Relaxed structures from a DFT study of the intrinsic stacking fault on (111) in a random zinc-blende GaAs0.25P0.75 alloy

They can include metastable forms and reference structures, such as a clean host or a free molecule. Learned potentials proposed many of the starting structures, and made any amorphous part.

The alloy (18 As, 72 Ga and 54 P atoms), relaxed in r2SCAN:
144
Lattice="11.6765 -6.7414 0 0 13.4829 0 1.9461 1.1236 19.1006" pbc="T T T"
Ga 11.681 -2.28 0.314
Ga 9.718 1.068 0.346
Ga 1.951 7.793 0.343
Ga 3.957 -2.221 0.41
Ga 7.779 -2.245 0.377
Ga 2.008 1.143 0.416
Ga 5.855 1.142 0.379
Ga 3.9 4.496 0.401
Ga 7.716 4.532 0.407
Ga 11.68 4.481 0.447
Ga 5.828 7.885 0.397
Ga 9.673 7.906 0.404
P 7.756 -2.263 2.744
As 11.681 -2.282 2.746
P 1.966 1.105 2.784
P 5.826 1.135 2.751
As 9.702 1.139 2.776
P 3.919 4.486 2.778
P 7.754 4.517 2.767
P 11.681 4.508 2.797
As 1.968 7.869 2.779
P 5.853 7.874 2.772
P 9.711 7.865 2.768
P 3.91 11.249 2.773
Ga 5.842 -1.108 3.52
Ga 9.715 5.617 3.506
Ga 11.678 -4.565 3.569
Ga 9.676 -1.161 3.553
Ga 3.898 2.242 3.563
Ga 7.715 2.292 3.582
Ga 11.675 2.295 3.626
Ga 1.99 5.583 3.607
Ga 5.839 5.64 3.577
Ga 3.955 9.025 3.589
Ga 7.781 8.993 3.569
Ga 1.961 12.349 3.568
P 11.694 -4.5 5.946
P 3.894 2.257 5.94
As 5.828 -1.121 5.967
As 9.74 -1.129 5.989
P 7.767 2.275 5.965
P 11.688 2.251 6
P 1.958 5.615 5.974
P 5.83 5.633 5.958
As 9.731 5.612 5.951
P 3.892 8.979 5.972
P 7.773 8.983 5.952
P 1.947 12.344 5.951
Ga 1.954 1.109 6.703
Ga 3.894 4.5 6.705
Ga 9.734 7.916 6.73
Ga 7.781 -2.304 6.817
Ga 11.738 -2.28 6.784
Ga 5.838 1.18 6.775
Ga 9.717 1.184 6.789
Ga 7.737 4.488 6.782
Ga 11.721 4.478 6.797
Ga 1.951 7.852 6.766
Ga 5.84 7.869 6.767
Ga 3.843 11.205 6.782
As 1.949 1.111 9.149
P 5.875 1.117 9.146
As 3.9 4.516 9.145
P 5.839 7.885 9.149
P 7.777 -2.252 9.183
P 11.665 -2.221 9.166
P 9.72 1.131 9.169
P 7.802 4.473 9.159
P 11.685 4.466 9.178
P 1.937 7.88 9.153
As 9.716 7.875 9.173
P 3.88 11.213 9.157
Ga 5.826 -1.13 9.896
Ga 3.96 2.219 9.935
Ga 5.906 5.652 9.922
Ga 3.891 8.975 9.942
Ga 11.677 -4.43 10
Ga 9.714 -1.114 9.953
Ga 7.788 2.243 9.973
Ga 11.665 2.232 9.952
Ga 9.742 5.565 9.969
Ga 1.898 5.661 9.963
Ga 7.731 9.016 9.998
Ga 1.945 12.303 9.982
As 5.844 -1.143 12.335
P 9.739 -1.119 12.334
P 7.816 2.243 12.346
P 11.661 2.24 12.321
P 9.745 5.609 12.342
P 1.905 5.651 12.324
P 3.887 8.986 12.309
P 1.922 12.345 12.343
P 11.653 -4.478 12.354
As 3.892 2.245 12.355
As 5.867 5.63 12.35
P 7.796 8.987 12.362
Ga 9.719 -3.351 13.14
Ga 11.657 0.014 13.135
Ga 1.895 3.422 13.098
Ga 9.74 3.374 13.134
Ga 11.67 6.749 13.113
Ga 3.841 6.761 13.092
Ga 1.933 10.094 13.059
Ga 3.844 -0.042 13.168
Ga 7.831 0.017 13.153
Ga 5.899 3.34 13.186
Ga 7.853 6.769 13.168
Ga 5.841 10.042 13.155
P 9.707 -3.368 15.515
P 3.908 -0.004 15.522
P 7.787 0 15.523
P 11.631 -0.002 15.512
P 5.883 3.348 15.546
As 1.932 3.371 15.525
P 9.707 3.366 15.505
As 3.904 6.739 15.526
P 7.818 6.746 15.536
P 11.648 6.756 15.484
As 1.933 10.109 15.487
P 5.866 10.107 15.518
Ga 7.786 -2.238 16.307
Ga 11.608 -2.226 16.325
Ga 1.936 1.055 16.278
Ga 5.853 1.114 16.323
Ga 9.712 1.131 16.311
Ga 3.959 4.449 16.344
Ga 7.797 4.503 16.321
Ga 11.617 4.532 16.252
Ga 1.885 7.828 16.334
Ga 5.9 7.889 16.334
Ga 9.736 7.884 16.325
Ga 3.94 11.248 16.268
P 7.799 -2.244 18.686
P 11.65 -2.234 18.685
As 1.945 1.141 18.712
P 5.871 1.131 18.701
P 9.714 1.111 18.681
P 3.926 4.489 18.705
P 7.772 4.502 18.693
As 11.642 4.501 18.684
P 1.934 7.829 18.682
P 5.866 7.849 18.7
P 9.706 7.889 18.701
As 3.926 11.226 18.692

The alloy (18 As, 72 Ga and 54 P atoms), relaxed in r2SCAN:
144
Lattice="11.6765 -6.7414 0 0 13.4829 0 -1.9461 1.1236 19.1003" pbc="T T T"
Ga 9.716 1.071 0.346
Ga 0.003 4.462 0.323
Ga 1.947 7.791 0.341
Ga 9.672 -5.578 0.403
Ga 3.953 -2.219 0.409
Ga 7.775 -2.245 0.372
Ga 2.009 1.143 0.416
Ga 5.852 1.144 0.381
Ga 3.898 4.493 0.396
Ga 7.714 4.531 0.407
Ga 5.827 7.883 0.398
Ga 0.004 11.225 0.451
P 7.754 -2.262 2.737
P 3.909 -2.229 2.771
P 1.973 1.104 2.784
P 5.824 1.138 2.756
As 9.7 1.144 2.775
As 0.009 4.459 2.758
P 3.922 4.479 2.772
P 7.753 4.513 2.767
As 1.968 7.867 2.775
P 5.854 7.87 2.773
P 9.713 7.864 2.766
P 0.008 11.252 2.802
Ga 9.671 -1.158 3.544
Ga 5.842 -1.105 3.518
Ga 9.711 5.615 3.506
Ga 7.784 -4.486 3.562
Ga 1.965 -1.129 3.58
Ga 0.009 2.166 3.568
Ga 3.896 2.244 3.578
Ga 7.713 2.291 3.591
Ga 2.007 5.582 3.609
Ga 5.835 5.631 3.576
Ga -0.001 9.035 3.623
Ga 3.953 9.029 3.576
P 0.029 2.224 5.942
As 9.722 5.61 5.949
P 7.774 8.991 5.943
As 5.827 -1.116 5.965
As 9.729 -1.124 5.976
P 3.892 2.26 5.963
P 7.759 2.274 5.978
P 1.986 5.614 5.976
P 5.823 5.619 5.957
P 0.013 8.991 5.995
P 3.89 8.985 5.954
P 1.953 12.35 5.968
Ga 9.731 -5.567 6.719
Ga 0.065 4.463 6.708
Ga 5.835 7.862 6.716
Ga 7.773 -2.298 6.819
Ga 1.966 1.111 6.754
Ga 5.829 1.175 6.798
Ga 9.717 1.188 6.787
Ga 3.906 4.491 6.772
Ga 7.728 4.49 6.796
Ga 1.958 7.857 6.757
Ga 0.039 11.219 6.785
Ga 3.854 11.203 6.785
P 1.988 1.106 9.133
As 0.014 4.511 9.146
P 1.947 7.882 9.142
As 9.729 -5.616 9.159
P 7.754 -2.225 9.19
P 5.83 1.126 9.175
P 9.714 1.155 9.166
P 3.922 4.47 9.153
P 7.774 4.466 9.177
As 5.824 7.864 9.164
P 0.003 11.219 9.159
P 3.88 11.236 9.163
Ga 0.076 2.216 9.934
Ga 2.021 5.648 9.915
Ga 0.004 8.98 9.942
Ga 1.941 12.354 9.909
Ga 7.774 -4.434 10.012
Ga 5.809 -1.113 9.962
Ga 9.68 -1.078 9.95
Ga 3.896 2.239 9.966
Ga 7.764 2.238 9.964
Ga 5.846 5.565 9.988
Ga 9.725 5.564 9.959
Ga 3.84 9.018 9.981
P 5.84 -1.119 12.341
P 9.688 -1.09 12.315
P 3.921 2.243 12.342
P 7.766 2.242 12.33
As 1.977 5.63 12.345
P 9.705 5.603 12.329
P -0.004 8.988 12.309
As 1.954 12.34 12.344
As 0.003 2.243 12.354
P 5.851 5.61 12.354
P 3.904 8.989 12.351
P 7.756 9.002 12.362
Ga 5.823 -3.352 13.143
Ga 9.68 -3.32 13.092
Ga 7.764 0.012 13.134
Ga 5.844 3.374 13.138
Ga 9.718 3.355 13.058
Ga 7.78 6.746 13.115
Ga -0.051 6.76 13.086
Ga 3.938 0.021 13.16
Ga 2.008 3.341 13.185
Ga 3.958 6.773 13.168
Ga 1.951 10.041 13.154
Ga -0.051 13.439 13.165
As 9.72 -3.37 15.521
P 0.018 -0.005 15.52
P 3.898 0.001 15.528
P 7.741 -0.002 15.511
P 1.993 3.349 15.545
P 5.818 3.366 15.508
As 9.721 3.368 15.486
As 0.015 6.738 15.522
P 3.927 6.748 15.536
P 7.761 6.755 15.485
P 1.977 10.106 15.518
P 5.816 10.115 15.518
Ga 3.894 -2.239 16.309
Ga 7.719 -2.226 16.325
Ga 1.962 1.115 16.321
Ga 5.822 1.132 16.314
Ga 9.672 1.085 16.332
Ga 0.067 4.449 16.343
Ga 3.906 4.504 16.32
Ga 7.728 4.532 16.253
Ga 9.724 7.797 16.278
Ga 2.009 7.888 16.335
Ga 5.846 7.883 16.324
Ga 0.05 11.248 16.267
As 9.728 -5.599 18.713
P 3.902 -2.245 18.686
P 7.757 -2.234 18.686
P 1.977 1.133 18.698
P 5.819 1.113 18.683
P 9.714 1.086 18.682
P 0.03 4.489 18.703
P 3.878 4.502 18.691
As 7.75 4.503 18.685
P 1.97 7.847 18.7
P 5.812 7.887 18.701
As 0.031 11.225 18.692

The alloy (18 As, 72 Ga and 54 P atoms), relaxed in r2SCAN:
144
Lattice="11.6765 -6.7414 0 0 13.4829 0 0 -2.2472 19.1" pbc="T T T"
Ga 9.716 1.065 0.342
Ga 0.005 4.459 0.32
Ga 1.952 7.788 0.345
Ga 9.672 -5.575 0.399
Ga 3.956 -2.225 0.407
Ga 7.779 -2.249 0.379
Ga 2.007 1.146 0.42
Ga 5.851 1.142 0.378
Ga 3.898 4.492 0.396
Ga 7.714 4.53 0.409
Ga 5.83 7.884 0.399
Ga 0.002 11.221 0.448
P 7.759 -2.267 2.747
P 5.824 1.137 2.749
P 9.71 -5.61 2.761
P 3.914 -2.235 2.768
P 1.967 1.113 2.79
As 9.7 1.136 2.769
As 0.007 4.459 2.755
P 3.917 4.483 2.772
P 7.75 4.517 2.77
As 1.971 7.864 2.781
P 5.856 7.876 2.776
P 0.005 11.252 2.797
Ga 5.845 -1.106 3.512
Ga 9.711 5.63 3.496
Ga 11.672 -4.568 3.58
Ga 7.785 -4.493 3.583
Ga 9.677 -1.162 3.557
Ga 1.969 -1.129 3.557
Ga 3.901 2.249 3.576
Ga 7.716 2.287 3.579
Ga 11.674 2.288 3.613
Ga 1.997 5.577 3.617
Ga 5.828 5.64 3.572
Ga 3.956 9.024 3.591
P 1.961 -1.132 5.935
As 9.723 5.633 5.937
P 7.776 -4.504 5.972
As 5.834 -1.117 5.957
As 9.738 -1.131 5.995
P 0.008 2.236 5.96
P 3.9 2.266 5.959
P 7.766 2.267 5.961
P 1.969 5.605 5.987
P 5.811 5.634 5.951
P 0.01 8.982 5.981
P 3.894 8.975 5.975
Ga 1.956 1.115 6.699
Ga 7.725 4.492 6.728
Ga 0.042 11.221 6.719
Ga 9.731 -5.566 6.792
Ga 3.856 -2.275 6.768
Ga 7.774 -2.302 6.823
Ga 5.84 1.174 6.787
Ga 9.719 1.184 6.792
Ga 0.062 4.46 6.784
Ga 3.9 4.502 6.769
Ga 1.947 7.848 6.76
Ga 5.84 7.859 6.774
P 3.922 -2.268 9.141
As 1.954 1.144 9.141
P 3.897 4.512 9.15
P 1.943 7.844 9.144
P 9.706 -5.573 9.172
P 7.774 -2.262 9.191
P 5.864 1.109 9.163
P 9.726 1.106 9.175
P 0.001 4.506 9.164
As 7.761 4.495 9.171
P 5.836 7.87 9.157
As 0.006 11.228 9.158
Ga 2.017 -1.152 9.938
Ga 9.72 -1.138 9.94
Ga 3.961 2.28 9.921
Ga 1.953 5.608 9.942
Ga 3.884 8.977 9.9
Ga 7.76 -4.49 9.983
Ga 11.629 -4.452 9.969
Ga 5.838 -1.133 9.957
Ga 7.793 2.197 9.994
Ga 5.785 5.654 9.987
Ga 9.723 5.688 9.982
Ga 0 8.932 9.972
P 11.635 -4.464 12.328
P 5.867 -1.129 12.337
P 9.715 -1.13 12.314
P 11.654 2.23 12.336
As 3.92 2.258 12.349
P 1.942 5.618 12.309
P 9.704 5.635 12.341
As 3.9 8.965 12.338
P 7.788 -4.494 12.354
As 1.948 -1.126 12.358
P 7.799 2.239 12.357
P 5.849 5.621 12.355
Ga 11.623 -6.694 13.095
Ga 9.711 -3.355 13.134
Ga 7.792 0 13.132
Ga 11.663 -0.018 13.058
Ga 1.896 3.392 13.09
Ga 9.728 3.381 13.11
Ga 7.773 6.756 13.145
Ga 5.881 -3.35 13.157
Ga 3.955 -0.031 13.186
Ga 5.904 3.404 13.166
Ga 3.896 6.671 13.158
Ga 1.898 10.068 13.165
As 11.663 -6.74 15.523
P 5.84 -3.367 15.526
P 9.686 -3.367 15.511
P 3.939 -0.02 15.546
P 7.762 -0.005 15.504
As 11.664 -0.002 15.486
As 1.961 3.372 15.524
P 5.873 3.38 15.535
P 9.706 3.39 15.482
P 3.921 6.738 15.521
P 7.763 6.745 15.518
P 1.963 10.109 15.52
Ga 9.671 1.164 16.249
Ga 9.665 -5.593 16.323
Ga 3.905 -2.255 16.324
Ga 11.618 -2.284 16.335
Ga 7.765 -2.239 16.313
Ga 2.013 1.08 16.34
Ga 5.852 1.135 16.318
Ga 11.669 4.428 16.28
Ga 3.956 4.519 16.337
Ga 7.792 4.514 16.326
Ga 1.994 7.878 16.269
Ga 5.841 7.875 16.307
P 9.705 -5.604 18.683
P 7.765 -2.264 18.683
P 11.664 -2.288 18.684
P 3.921 -2.241 18.702
P 1.977 1.117 18.701
P 5.825 1.13 18.69
As 9.694 1.128 18.682
P 3.921 4.475 18.702
P 7.76 4.515 18.702
As 11.675 4.51 18.714
As 1.977 7.85 18.693
P 5.853 7.865 18.685

The alloy (18 As, 72 Ga and 54 P atoms), relaxed in r2SCAN:
144
Lattice="11.6765 -6.7414 0 0 13.4829 0 -1.9461 1.1236 19.1001" pbc="T T T"
Ga 0.005 4.462 0.323
Ga 1.952 7.795 0.348
Ga 9.671 -5.579 0.402
Ga 3.958 -2.222 0.41
Ga 7.779 -2.246 0.383
Ga 2.008 1.144 0.418
Ga 5.855 1.142 0.379
Ga 9.719 1.07 0.356
Ga 3.897 4.491 0.399
Ga 7.712 4.528 0.409
Ga 5.829 7.882 0.403
Ga 0.009 11.222 0.451
P 7.757 -2.263 2.749
P 3.914 -2.231 2.771
P 1.963 1.111 2.788
P 5.826 1.138 2.753
As 9.702 1.144 2.786
As 0.007 4.462 2.758
P 3.911 4.481 2.775
P 7.743 4.512 2.77
As 1.971 7.877 2.783
P 5.854 7.87 2.779
P 9.705 7.863 2.765
P 0.012 11.254 2.801
Ga 5.845 -1.103 3.514
Ga 9.708 5.611 3.49
Ga 7.781 -4.492 3.571
Ga 9.677 -1.158 3.552
Ga 1.973 -1.124 3.567
Ga -0.009 2.172 3.566
Ga 3.896 2.241 3.566
Ga 7.713 2.289 3.592
Ga 1.997 5.592 3.604
Ga 5.824 5.631 3.572
Ga 0.002 9.041 3.624
Ga 3.962 9.03 3.587
P 1.967 -1.129 5.938
As 5.831 -1.119 5.948
P 0.003 2.237 5.929
P 3.899 2.258 5.934
P 5.811 5.614 5.941
As 9.719 5.605 5.917
P 7.771 8.984 5.944
As 9.736 -1.131 5.976
P 7.762 2.274 5.969
P 1.974 5.62 5.959
P 0.019 9 5.984
P 3.902 8.986 5.958
Ga 0.043 0.007 6.688
Ga 1.95 3.37 6.675
Ga 3.899 6.746 6.747
Ga 7.728 6.754 6.706
Ga 9.724 -3.437 6.774
Ga 3.854 0.037 6.762
Ga 7.774 0.06 6.797
Ga 9.728 3.324 6.781
Ga 5.823 3.385 6.77
Ga 0.061 6.763 6.756
Ga 1.967 10.119 6.755
Ga 5.839 10.071 6.783
P 3.92 -0.003 9.143
As 1.961 3.376 9.116
P 0 6.763 9.134
P 3.896 6.763 9.13
P 1.972 10.093 9.136
As 0.011 13.458 9.123
P 5.833 -3.357 9.162
P 9.702 -3.351 9.15
P 7.777 0.015 9.165
P 9.726 3.332 9.162
P 5.834 3.361 9.157
As 7.752 6.743 9.152
Ga 2.013 -1.157 9.918
Ga 5.846 -1.12 9.948
Ga 9.729 -1.099 9.92
Ga -0.047 2.271 9.925
Ga 1.952 5.68 9.9
Ga 0.017 8.993 9.935
Ga 7.768 -4.441 9.978
Ga 3.931 2.211 9.976
Ga 7.773 2.244 9.958
Ga 5.77 5.588 9.976
Ga 9.721 5.556 9.966
Ga 3.908 8.986 9.954
P 7.758 -4.479 12.348
P 5.849 -1.122 12.34
P 9.696 -1.094 12.305
P 7.766 2.248 12.334
As 1.967 5.632 12.342
P 9.701 5.603 12.341
P 0 8.99 12.313
P 3.917 8.982 12.341
As -0.017 2.25 12.356
P 3.928 2.235 12.357
P 5.838 5.612 12.354
As 1.968 12.332 12.358
Ga 5.829 -3.355 13.144
Ga 9.67 -3.315 13.107
Ga 7.772 0.012 13.129
Ga 5.843 3.377 13.148
Ga 9.72 3.356 13.067
Ga -0.054 6.762 13.096
Ga 7.772 6.75 13.114
Ga 3.949 0.015 13.174
Ga 2.001 3.34 13.175
Ga 3.951 6.773 13.174
Ga 1.962 10.032 13.156
Ga -0.049 13.44 13.159
As 9.712 -3.368 15.532
P 0.018 -0.002 15.515
P 3.901 0 15.539
P 7.744 -0.001 15.509
P 1.989 3.348 15.538
P 5.817 3.369 15.515
As 9.72 3.369 15.493
As 0.011 6.741 15.529
P 3.921 6.748 15.539
P 7.755 6.757 15.485
P 1.981 10.103 15.52
P 5.817 10.115 15.519
Ga 3.897 -2.241 16.314
Ga 7.715 -2.222 16.331
Ga 1.961 1.116 16.323
Ga 5.827 1.132 16.318
Ga 9.67 1.087 16.341
Ga 0.065 4.449 16.342
Ga 3.901 4.503 16.319
Ga 7.728 4.535 16.259
Ga 9.722 7.796 16.277
Ga 2.006 7.888 16.342
Ga 5.842 7.883 16.326
Ga 0.053 11.249 16.264
As 9.73 -5.602 18.712
P 3.909 -2.248 18.691
P 7.759 -2.234 18.69
P 1.978 1.131 18.701
P 5.826 1.11 18.687
P 9.719 1.087 18.69
P 0.031 4.487 18.703
P 3.876 4.5 18.69
As 7.752 4.501 18.691
P 1.973 7.846 18.707
P 5.812 7.884 18.703
As 0.037 11.225 18.689

The alloy (18 As, 72 Ga and 54 P atoms), relaxed in r2SCAN:
144
Lattice="11.6765 -6.7414 0 0 13.4829 0 0 -2.2472 19.1004" pbc="T T T"
Ga 0.003 4.464 0.32
Ga 1.952 7.796 0.349
Ga 9.671 -5.577 0.4
Ga 3.957 -2.222 0.413
Ga 7.781 -2.244 0.378
Ga 2.006 1.147 0.421
Ga 5.853 1.145 0.384
Ga 9.717 1.069 0.353
Ga 3.896 4.493 0.397
Ga 7.712 4.53 0.41
Ga 5.829 7.885 0.401
Ga 0.005 11.223 0.452
P 7.762 -2.267 2.745
P 9.708 -5.623 2.764
P 3.915 -2.234 2.775
P 1.964 1.111 2.789
P 5.824 1.138 2.756
As 9.704 1.138 2.783
As 0.007 4.459 2.756
P 3.912 4.479 2.774
P 7.746 4.509 2.771
As 1.973 7.874 2.785
P 5.856 7.87 2.777
P 0.011 11.25 2.802
Ga 5.849 -1.105 3.509
Ga 9.71 5.611 3.493
Ga 11.668 -4.571 3.567
Ga 7.784 -4.494 3.568
Ga 9.679 -1.161 3.557
Ga 1.97 -1.125 3.565
Ga 3.895 2.243 3.572
Ga 7.717 2.285 3.588
Ga 1.996 5.59 3.604
Ga 5.825 5.631 3.568
Ga 0.001 9.035 3.622
Ga 3.964 9.027 3.591
P 7.775 -4.499 5.94
P 1.96 -1.126 5.935
As 5.837 -1.119 5.941
P 0.002 2.24 5.93
P 3.895 2.263 5.942
P 5.811 5.617 5.936
As 9.721 5.609 5.922
As 9.738 -1.132 5.984
P 7.766 2.27 5.963
P 1.969 5.619 5.959
P 0.016 8.995 5.982
P 3.901 8.984 5.963
Ga 0.041 0.016 6.701
Ga 3.855 0.03 6.745
Ga 1.94 3.375 6.688
Ga 3.895 6.737 6.746
Ga 7.726 6.756 6.707
Ga 1.96 10.121 6.745
Ga 5.846 -3.411 6.775
Ga 9.725 -3.44 6.779
Ga 7.777 0.06 6.802
Ga 9.728 3.325 6.776
Ga 5.833 3.387 6.758
Ga 0.063 6.762 6.77
As 0.007 -0.012 9.142
P 3.925 -0.015 9.119
As 1.944 3.382 9.132
P 5.85 3.364 9.14
P 3.891 6.749 9.128
P 1.96 10.097 9.122
P 5.845 -3.359 9.152
P 9.704 -3.356 9.156
P 7.782 0.016 9.174
P 9.726 3.333 9.156
As 7.752 6.745 9.152
P 0.003 6.762 9.154
Ga 2.017 -1.155 9.906
Ga 5.849 -1.124 9.943
Ga 9.73 -1.11 9.931
Ga 3.941 2.207 9.908
Ga 0.01 9 9.944
Ga 3.906 8.986 9.893
Ga 11.618 -4.463 9.982
Ga 7.773 -4.443 9.992
Ga 7.781 2.247 9.968
Ga 5.774 5.584 9.974
Ga 9.715 5.552 9.966
Ga 1.952 5.683 9.95
P 11.63 -4.464 12.345
As 1.949 -1.129 12.342
P 5.869 -1.129 12.336
P 9.717 -1.124 12.316
As 3.917 2.245 12.349
P 11.654 2.247 12.327
P 7.797 2.251 12.349
P 1.943 5.627 12.323
P 9.702 5.613 12.339
As 3.905 8.966 12.342
P 7.793 -4.484 12.368
P 5.845 5.606 12.353
Ga 11.62 -6.704 13.09
Ga 7.791 0.008 13.126
Ga 11.663 -0.004 13.058
Ga 1.896 3.392 13.092
Ga 9.726 3.377 13.129
Ga 7.772 6.749 13.133
Ga 5.883 -3.346 13.168
Ga 9.713 -3.347 13.151
Ga 3.952 -0.039 13.191
Ga 5.899 3.395 13.175
Ga 3.9 6.67 13.164
Ga 1.9 10.071 13.167
As 11.662 -6.747 15.519
P 5.841 -3.367 15.535
P 9.688 -3.366 15.524
P 3.936 -0.026 15.549
P 7.762 -0.003 15.501
As 11.663 0.003 15.487
As 1.961 3.371 15.527
P 5.869 3.374 15.541
P 9.705 3.382 15.495
P 3.925 6.737 15.525
P 7.763 6.742 15.511
P 1.965 10.109 15.522
Ga 9.664 -5.597 16.322
Ga 3.905 -2.257 16.332
Ga 11.62 -2.279 16.338
Ga 7.766 -2.234 16.318
Ga 2.01 1.077 16.34
Ga 5.85 1.13 16.321
Ga 9.67 1.16 16.26
Ga 11.67 4.424 16.284
Ga 3.955 4.519 16.342
Ga 7.789 4.512 16.326
Ga 1.996 7.879 16.268
Ga 5.845 7.874 16.31
P 9.705 -5.603 18.683
P 7.766 -2.257 18.687
P 11.666 -2.28 18.688
P 3.922 -2.238 18.708
P 1.975 1.119 18.701
P 5.823 1.131 18.692
As 9.695 1.13 18.691
P 3.919 4.479 18.706
P 7.757 4.516 18.702
As 1.98 7.857 18.692
P 5.854 7.868 18.689
As -0.001 11.254 18.717

The alloy (18 As, 72 Ga and 54 P atoms), relaxed in r2SCAN:
144
Lattice="11.6765 -6.7414 0 0 13.4829 0 1.9461 1.1236 19.1003" pbc="T T T"
Ga 11.679 -2.281 0.324
Ga 1.95 7.794 0.347
Ga 3.956 -2.223 0.415
Ga 7.778 -2.245 0.379
Ga 2.005 1.143 0.421
Ga 5.853 1.143 0.383
Ga 9.717 1.068 0.354
Ga 3.895 4.492 0.398
Ga 7.71 4.529 0.409
Ga 11.682 4.479 0.449
Ga 5.827 7.883 0.402
Ga 9.669 7.903 0.398
P 7.762 -2.262 2.745
As 11.686 -2.282 2.758
P 1.964 1.11 2.79
P 5.826 1.14 2.756
As 9.709 1.142 2.784
P 3.913 4.481 2.774
P 7.747 4.514 2.771
P 11.69 4.51 2.799
As 1.974 7.876 2.783
P 5.856 7.873 2.779
P 9.709 7.861 2.761
P 3.916 11.253 2.777
Ga 5.849 -1.102 3.515
Ga 9.714 5.612 3.491
Ga 11.668 -4.572 3.569
Ga 9.68 -1.16 3.552
Ga 3.894 2.243 3.57
Ga 7.719 2.288 3.583
Ga 11.682 2.298 3.627
Ga 1.997 5.591 3.603
Ga 5.825 5.634 3.572
Ga 3.961 9.03 3.59
Ga 7.786 8.992 3.565
Ga 1.97 12.357 3.566
P 11.677 -4.505 5.935
As 5.833 -1.12 5.95
P 3.889 2.261 5.939
P 5.809 5.618 5.94
As 9.727 5.606 5.919
P 7.778 8.984 5.936
P 1.956 12.353 5.937
As 9.739 -1.135 5.977
P 7.769 2.27 5.955
P 11.697 2.259 5.99
P 1.967 5.62 5.956
P 3.895 8.986 5.962
Ga 3.844 0.029 6.747
Ga 1.937 3.377 6.689
Ga 5.832 3.379 6.746
Ga 3.888 6.744 6.747
Ga 7.734 6.756 6.696
Ga 11.721 6.754 6.71
Ga 9.727 -3.439 6.785
Ga 11.737 0.021 6.762
Ga 7.783 0.062 6.794
Ga 9.727 3.325 6.778
Ga 1.962 10.126 6.77
Ga 5.843 10.062 6.77
P 3.906 -0.016 9.12
P 11.672 0.022 9.142
As 1.939 3.386 9.135
P 5.851 3.35 9.123
As 7.766 6.745 9.138
P 3.878 6.759 9.129
P 5.844 10.111 9.144
P 9.708 -3.352 9.165
P 7.793 0.018 9.163
P 9.724 3.334 9.159
As 11.688 6.726 9.154
P 1.962 10.105 9.157
Ga 5.85 -1.125 9.88
Ga 9.735 -1.105 9.944
Ga 3.937 2.21 9.9
Ga 11.679 2.249 9.945
Ga 5.776 5.58 9.907
Ga 1.936 5.69 9.949
Ga 3.912 8.989 9.936
Ga 11.618 -4.468 9.993
Ga 7.782 2.244 9.967
Ga 9.721 5.549 9.977
Ga 7.777 9.036 9.986
Ga 2.009 12.338 9.971
As 5.851 -1.145 12.333
P 9.744 -1.118 12.338
As 3.889 2.241 12.338
P 11.664 2.248 12.325
As 5.845 5.615 12.348
P 1.909 5.656 12.323
P 3.892 8.986 12.315
P 1.934 12.351 12.344
P 11.642 -4.483 12.358
P 7.812 2.246 12.351
P 9.744 5.608 12.354
P 7.806 8.992 12.361
Ga 11.662 0.019 13.136
Ga 1.893 3.42 13.087
Ga 9.738 3.374 13.142
Ga 11.673 6.747 13.119
Ga 3.838 6.762 13.108
Ga 1.94 10.099 13.063
Ga 9.721 -3.348 13.155
Ga 3.853 -0.04 13.172
Ga 7.835 0.019 13.157
Ga 5.89 3.333 13.194
Ga 7.842 6.766 13.155
Ga 5.847 10.043 13.156
P 9.71 -3.365 15.525
P 3.914 -0.001 15.524
P 7.791 0.001 15.528
P 11.635 0.002 15.514
As 1.933 3.371 15.518
P 9.709 3.366 15.511
As 3.905 6.742 15.538
P 7.813 6.746 15.528
P 11.651 6.755 15.488
As 1.936 10.112 15.491
P 5.871 10.108 15.52
P 5.881 3.346 15.551
Ga 7.788 -2.237 16.313
Ga 11.613 -2.223 16.327
Ga 1.939 1.057 16.278
Ga 5.856 1.113 16.331
Ga 9.714 1.132 16.317
Ga 3.956 4.448 16.345
Ga 7.795 4.504 16.319
Ga 11.619 4.532 16.258
Ga 1.885 7.831 16.341
Ga 5.902 7.89 16.339
Ga 9.733 7.881 16.321
Ga 3.944 11.249 16.268
P 7.797 -2.246 18.691
P 11.65 -2.234 18.686
As 1.943 1.139 18.712
P 5.868 1.13 18.708
P 9.713 1.111 18.687
P 3.919 4.486 18.705
P 7.767 4.501 18.691
As 11.64 4.499 18.69
P 1.932 7.828 18.69
P 5.864 7.847 18.705
P 9.7 7.884 18.699
As 3.926 11.225 18.692
